Relaxed structures: P21/m HfS3(001) on P21/c TaON(100)

3 cells of HfS3(001) on 2 of TaON(100), with [100] along [010]; the film is strained by −1.3% and −3.9% in the plane and +2.2% along its normal. The learned potential PET-MAD placed the film on the substrate, for up to three pairs of terminations. DFT then relaxed up to 6 Å on each side of the interface, with the rest of the substrate held and the rest of the film rigid, and the same atoms of each slab alone.

The interface (18 Hf, 32 N, 32 O, 54 S and 32 Ta atoms), relaxed in r2SCAN+rVV10:
168
Lattice="5.0313 0 0 0 10.3478 0 0 0 60.48" pbc="T T F"
O 1.169 0.209 7.444
O 1.349 2.797 7.444
O 1.169 5.383 7.444
O 1.349 7.971 7.444
Ta 2.157 1.402 8.586
Ta 0.357 3.987 8.589
Ta 2.157 6.575 8.586
Ta 0.357 9.161 8.589
N 3.767 0.172 9.177
N 3.779 2.757 9.179
N 3.767 5.346 9.177
N 3.779 7.931 9.179
N 1.295 0.059 9.931
N 1.22 2.645 9.932
N 1.295 5.233 9.931
N 1.22 7.819 9.932
Ta 4.754 1.399 10.546
Ta 2.793 3.986 10.544
Ta 4.754 6.573 10.546
Ta 2.793 9.16 10.544
O 3.395 2.288 11.672
O 4.152 4.875 11.671
O 3.395 7.462 11.672
O 4.152 10.049 11.671
O 0.858 1.373 12.325
O 1.659 3.96 12.323
O 0.858 6.547 12.325
O 1.659 9.134 12.323
Ta 2.291 2.242 13.428
Ta 0.225 4.829 13.428
Ta 2.291 7.416 13.428
Ta 0.225 10.003 13.428
N 3.742 0.995 14.16
N 3.805 3.582 14.16
N 3.742 6.169 14.16
N 3.805 8.756 14.16
N 1.29 0.886 14.719
N 1.226 3.473 14.719
N 1.29 6.06 14.719
N 1.226 8.647 14.719
Ta 4.807 2.226 15.45
Ta 2.74 4.813 15.45
Ta 4.807 7.4 15.45
Ta 2.74 9.987 15.45
O 4.168 0.496 16.574
O 3.379 3.083 16.574
O 4.168 5.67 16.574
O 3.379 8.257 16.574
O 0.864 2.208 17.192
O 1.652 4.795 17.192
O 0.864 7.382 17.192
O 1.652 9.969 17.192
Ta 0.225 0.478 18.316
Ta 2.291 3.065 18.316
Ta 0.225 5.652 18.316
Ta 2.291 8.239 18.316
N 3.742 1.818 19.048
N 3.805 4.405 19.048
N 3.742 6.992 19.048
N 3.805 9.579 19.048
N 1.29 1.709 19.607
N 1.226 4.296 19.607
N 1.29 6.883 19.607
N 1.226 9.47 19.607
Ta 2.74 0.463 20.338
Ta 4.807 3.049 20.338
Ta 2.74 5.636 20.338
Ta 4.807 8.223 20.338
O 4.181 1.315 21.444
O 3.369 3.908 21.444
O 4.178 6.495 21.452
O 3.369 9.076 21.452
O 1.644 0.43 22.093
O 0.876 3.02 22.087
O 1.641 5.609 22.093
O 0.875 8.193 22.1
Ta 0.264 1.297 23.206
Ta 2.257 3.89 23.204
Ta 0.271 6.479 23.219
Ta 2.25 9.059 23.221
N 3.802 0.055 23.822
N 3.745 2.645 23.799
N 3.807 5.237 23.825
N 3.747 7.819 23.847
N 1.291 2.544 24.564
N 1.244 5.129 24.582
N 1.29 7.714 24.593
N 1.221 10.303 24.576
Ta 4.693 3.91 25.148
Ta 2.868 1.331 25.153
Ta 2.88 6.496 25.194
Ta 4.67 9.092 25.19
O 3.982 2.408 26.257
O 3.662 5.004 26.303
O 3.929 7.611 26.325
O 3.559 10.191 26.283
S 2.048 2.638 28.721
S 2.058 6.128 28.734
S 0.288 9.549 28.716
S 5.013 2.654 29.034
S 5.02 6.101 29.001
S 2.349 9.54 29.035
Hf 1.164 0.927 30.467
Hf 1.143 4.379 30.459
Hf 1.154 7.826 30.469
S 3.674 0.928 31.382
S 3.657 4.378 31.378
S 3.67 7.825 31.384
S 1.161 2.655 32.361
S 1.158 6.098 32.362
S 1.144 9.552 32.365
Hf 3.668 2.651 33.274
Hf 3.668 6.101 33.274
Hf 3.668 9.55 33.274
S 2.626 0.945 34.868
S 4.704 0.915 34.871
S 2.626 4.394 34.868
S 4.704 4.365 34.871
S 2.626 7.843 34.868
S 4.704 7.814 34.871
S 1.017 2.639 37.987
S 3.972 2.656 37.999
S 1.017 6.088 37.987
S 3.972 6.106 37.999
S 1.017 9.537 37.987
S 3.972 9.555 37.999
Hf 5.016 0.924 39.59
Hf 5.016 4.373 39.59
Hf 5.016 7.822 39.59
S 2.502 0.927 40.494
S 2.502 4.376 40.494
S 2.502 7.825 40.494
S 5.019 2.649 41.48
S 5.019 6.098 41.48
S 5.019 9.547 41.48
Hf 2.505 2.651 42.387
Hf 2.505 6.101 42.387
Hf 2.505 9.55 42.387
S 1.462 0.945 43.981
S 3.54 0.915 43.983
S 1.462 4.394 43.981
S 3.54 4.365 43.983
S 1.462 7.843 43.981
S 3.54 7.814 43.983
S 4.885 2.639 47.099
S 2.808 2.656 47.111
S 2.808 6.106 47.111
S 4.885 6.088 47.099
S 4.885 9.537 47.099
S 2.808 9.555 47.111
Hf 3.852 0.924 48.702
Hf 3.852 4.373 48.702
Hf 3.852 7.822 48.702
S 1.338 0.923 49.598
S 1.338 4.373 49.598
S 1.338 7.822 49.598
S 3.854 2.648 50.584
S 3.854 6.097 50.584
S 3.854 9.546 50.584
Hf 1.338 2.649 51.484
Hf 1.338 6.098 51.484
Hf 1.338 9.547 51.484
S 0.292 0.932 53.074
S 2.371 0.916 53.084
S 0.292 4.381 53.074
S 2.371 4.365 53.084
S 0.292 7.83 53.074
S 2.371 7.815 53.084

The strained slab of P21/m HfS3(001) alone (18 Hf and 54 S atoms), relaxed in r2SCAN+rVV10:
72
Lattice="5.0313 0 0 0 10.3478 0 0 0 38.4" pbc="T T F"
S 2.21 2.648 7.092
S 0.125 2.652 7.095
S 0.123 6.101 7.096
S 2.208 6.097 7.09
S 2.21 9.546 7.092
S 0.125 9.55 7.095
Hf 1.169 0.925 8.687
Hf 1.169 4.374 8.687
Hf 1.169 7.824 8.687
S 3.684 0.925 9.594
S 3.684 4.374 9.594
S 3.684 7.824 9.594
S 1.169 2.65 10.582
S 1.169 6.099 10.582
S 1.169 9.548 10.582
Hf 3.685 2.649 11.488
Hf 3.685 6.098 11.488
Hf 3.685 9.547 11.488
S 2.643 0.942 13.082
S 4.721 0.913 13.084
S 2.643 4.392 13.082
S 4.721 4.362 13.084
S 2.643 7.841 13.082
S 4.721 7.811 13.084
S 1.034 2.636 16.2
S 3.989 2.654 16.212
S 1.034 6.086 16.2
S 3.989 6.103 16.212
S 1.034 9.535 16.2
S 3.989 9.552 16.212
Hf 0.001 0.921 17.803
Hf 0.001 4.371 17.803
Hf 0.001 7.82 17.803
S 2.518 0.924 18.708
S 2.518 4.374 18.708
S 2.518 7.823 18.708
S 0.005 2.646 19.694
S 0.005 6.095 19.694
S 0.005 9.545 19.694
Hf 2.521 2.649 20.6
Hf 2.521 6.098 20.6
Hf 2.521 9.547 20.6
S 1.479 0.942 22.194
S 3.557 0.913 22.196
S 1.479 4.392 22.194
S 3.557 4.362 22.196
S 1.479 7.841 22.194
S 3.557 7.811 22.196
S 4.902 2.636 25.313
S 2.825 2.654 25.324
S 2.825 6.103 25.324
S 4.902 6.086 25.313
S 4.902 9.535 25.313
S 2.825 9.552 25.324
Hf 3.869 0.921 26.916
Hf 3.869 4.371 26.916
Hf 3.869 7.82 26.916
S 1.355 0.921 27.811
S 1.355 4.37 27.811
S 1.355 7.819 27.811
S 3.871 2.645 28.797
S 3.871 6.094 28.797
S 3.871 9.544 28.797
Hf 1.355 2.647 29.697
Hf 1.355 6.096 29.697
Hf 1.355 9.545 29.697
S 0.309 0.929 31.287
S 2.388 0.914 31.297
S 0.309 4.378 31.287
S 2.388 4.363 31.297
S 0.309 7.828 31.287
S 2.388 7.812 31.297
